Relaxed structures: Ni2SnSb

Biaxial strain was applied to Ni2SnSb in the (0001) plane. Positive strain is tensile. Indices refer to the conventional cell of the ordered crystal (P-6m2). The atoms and the rest of the lattice relaxed, so that the only stress is the imposed one.

Ni2SnSb (P-6m2), relaxed in vdW-DF3-opt2 (Quantum ESPRESSO):
{"group": "P-6m2", "cell": {"a": 3.929, "c": 5.07}, "sites": [["Ni", "2i", "2/3", "1/3", 0.2524], ["Sb", "1d", "1/3", "2/3", 0.5], ["Sn", "1a", 0, 0, 0]]}

Ni2SnSb (P-6m2), -1.2% biaxial strain in the (0001) plane, relaxed in r2SCAN (our DFT code):
{"group": "P-6m2", "cell": {"a": 3.891, "c": 5.129}, "sites": [["Ni", "2i", "2/3", "1/3", 0.2532], ["Sb", "1d", "1/3", "2/3", 0.5], ["Sn", "1a", 0, 0, 0]]}

Ni2SnSb (P-6m2), -1.2% biaxial strain in the (0001) plane, relaxed in PBEsol (our DFT code):
{"group": "P-6m2", "cell": {"a": 3.873, "c": 5.093}, "sites": [["Ni", "2i", "2/3", "1/3", 0.2531], ["Sb", "1d", "1/3", "2/3", 0.5], ["Sn", "1a", 0, 0, 0]]}

Ni2SnSb (P-6m2), -1.2% biaxial strain in the (0001) plane, relaxed in AM05 (Quantum ESPRESSO):
{"group": "P-6m2", "cell": {"a": 3.862, "c": 5.082}, "sites": [["Ni", "2i", "2/3", "1/3", 0.2532], ["Sb", "1d", "1/3", "2/3", 0.5], ["Sn", "1a", 0, 0, 0]]}

Ni2SnSb (P-6m2), -1.2% biaxial strain in the (0001) plane, relaxed in vdW-DF3-opt2 (Quantum ESPRESSO):
{"group": "P-6m2", "cell": {"a": 3.882, "c": 5.139}, "sites": [["Ni", "2i", "2/3", "1/3", 0.2528], ["Sb", "1d", "1/3", "2/3", 0.5], ["Sn", "1a", 0, 0, 0]]}

Ni2SnSb (P-6m2), -1.2% biaxial strain in the (0001) plane, relaxed in LAK (VASP):
{"group": "P-6m2", "cell": {"a": 3.958, "c": 5.228}, "sites": [["Ni", "2i", "2/3", "1/3", 0.2538], ["Sb", "1d", "1/3", "2/3", 0.5], ["Sn", "1a", 0, 0, 0]]}

Ni2SnSb (P-6m2), +1.2% biaxial strain in the (0001) plane, relaxed in r2SCAN (our DFT code):
{"group": "P-6m2", "cell": {"a": 3.985, "c": 5.008}, "sites": [["Ni", "2i", "2/3", "1/3", 0.2525], ["Sb", "1d", "1/3", "2/3", 0.5], ["Sn", "1a", 0, 0, 0]]}

Ni2SnSb (P-6m2), +1.2% biaxial strain in the (0001) plane, relaxed in PBEsol (our DFT code):
{"group": "P-6m2", "cell": {"a": 3.967, "c": 4.975}, "sites": [["Ni", "2i", "2/3", "1/3", 0.2524], ["Sb", "1d", "1/3", "2/3", 0.5], ["Sn", "1a", 0, 0, 0]]}

Ni2SnSb (P-6m2), +1.2% biaxial strain in the (0001) plane, relaxed in AM05 (Quantum ESPRESSO):
{"group": "P-6m2", "cell": {"a": 3.956, "c": 4.969}, "sites": [["Ni", "2i", "2/3", "1/3", 0.2526], ["Sb", "1d", "1/3", "2/3", 0.5], ["Sn", "1a", 0, 0, 0]]}

Ni2SnSb (P-6m2), +1.2% biaxial strain in the (0001) plane, relaxed in vdW-DF3-opt2 (Quantum ESPRESSO):
{"group": "P-6m2", "cell": {"a": 3.976, "c": 5.013}, "sites": [["Ni", "2i", "2/3", "1/3", 0.2521], ["Sb", "1d", "1/3", "2/3", 0.5], ["Sn", "1a", 0, 0, 0]]}

Ni2SnSb (P-6m2), +1.2% biaxial strain in the (0001) plane, relaxed in LAK (VASP):
{"group": "P-6m2", "cell": {"a": 4.054, "c": 5.109}, "sites": [["Ni", "2i", "2/3", "1/3", 0.2535], ["Sb", "1d", "1/3", "2/3", 0.5], ["Sn", "1a", 0, 0, 0]]}

Ni2SnSb (P-6m2), +2.4% biaxial strain in the (0001) plane, relaxed in r2SCAN (our DFT code):
{"group": "P-6m2", "cell": {"a": 4.033, "c": 4.966}, "sites": [["Ni", "2i", "2/3", "1/3", 0.2523], ["Sb", "1d", "1/3", "2/3", 0.5], ["Sn", "1a", 0, 0, 0]]}

Ni2SnSb (P-6m2), +2.4% biaxial strain in the (0001) plane, relaxed in PBEsol (our DFT code):
{"group": "P-6m2", "cell": {"a": 4.014, "c": 4.932}, "sites": [["Ni", "2i", "2/3", "1/3", 0.2521], ["Sb", "1d", "1/3", "2/3", 0.5], ["Sn", "1a", 0, 0, 0]]}

Ni2SnSb (P-6m2), +2.4% biaxial strain in the (0001) plane, relaxed in AM05 (Quantum ESPRESSO):
{"group": "P-6m2", "cell": {"a": 4.003, "c": 4.925}, "sites": [["Ni", "2i", "2/3", "1/3", 0.2523], ["Sb", "1d", "1/3", "2/3", 0.5], ["Sn", "1a", 0, 0, 0]]}

Ni2SnSb (P-6m2), +2.4% biaxial strain in the (0001) plane, relaxed in vdW-DF3-opt2 (Quantum ESPRESSO):
{"group": "P-6m2", "cell": {"a": 4.023, "c": 4.968}, "sites": [["Ni", "2i", "2/3", "1/3", 0.2518], ["Sb", "1d", "1/3", "2/3", 0.5], ["Sn", "1a", 0, 0, 0]]}

Ni2SnSb (P-6m2), +2.4% biaxial strain in the (0001) plane, relaxed in LAK (VASP):
{"group": "P-6m2", "cell": {"a": 4.102, "c": 5.065}, "sites": [["Ni", "2i", "2/3", "1/3", 0.2531], ["Sb", "1d", "1/3", "2/3", 0.5], ["Sn", "1a", 0, 0, 0]]}

Ni2SnSb (P-6m2), +2.4% biaxial strain in the (0001) plane, other dimensions held, relaxed in r2SCAN (our DFT code):
{"group": "P-6m2", "cell": {"a": 4.033, "c": 5.061}, "sites": [["Ni", "2i", "2/3", "1/3", 0.2526], ["Sb", "1d", "1/3", "2/3", 0.5], ["Sn", "1a", 0, 0, 0]]}

Ni2SnSb (P-6m2), +2.4% biaxial strain in the (0001) plane, other dimensions held, relaxed in PBEsol (our DFT code):
{"group": "P-6m2", "cell": {"a": 4.014, "c": 5.027}, "sites": [["Ni", "2i", "2/3", "1/3", 0.2525], ["Sb", "1d", "1/3", "2/3", 0.5], ["Sn", "1a", 0, 0, 0]]}

Ni2SnSb (P-6m2), +2.4% biaxial strain in the (0001) plane, other dimensions held, relaxed in AM05 (Quantum ESPRESSO):
{"group": "P-6m2", "cell": {"a": 4.003, "c": 5.021}, "sites": [["Ni", "2i", "2/3", "1/3", 0.2527], ["Sb", "1d", "1/3", "2/3", 0.5], ["Sn", "1a", 0, 0, 0]]}

Ni2SnSb (P-6m2), +2.4% biaxial strain in the (0001) plane, other dimensions held, relaxed in vdW-DF3-opt2 (Quantum ESPRESSO):
{"group": "P-6m2", "cell": {"a": 4.023, "c": 5.07}, "sites": [["Ni", "2i", "2/3", "1/3", 0.2522], ["Sb", "1d", "1/3", "2/3", 0.5], ["Sn", "1a", 0, 0, 0]]}

Ni2SnSb (P-6m2), +2.4% biaxial strain in the (0001) plane, other dimensions held, relaxed in LAK (VASP):
{"group": "P-6m2", "cell": {"a": 4.102, "c": 5.162}, "sites": [["Ni", "2i", "2/3", "1/3", 0.2534], ["Sb", "1d", "1/3", "2/3", 0.5], ["Sn", "1a", 0, 0, 0]]}
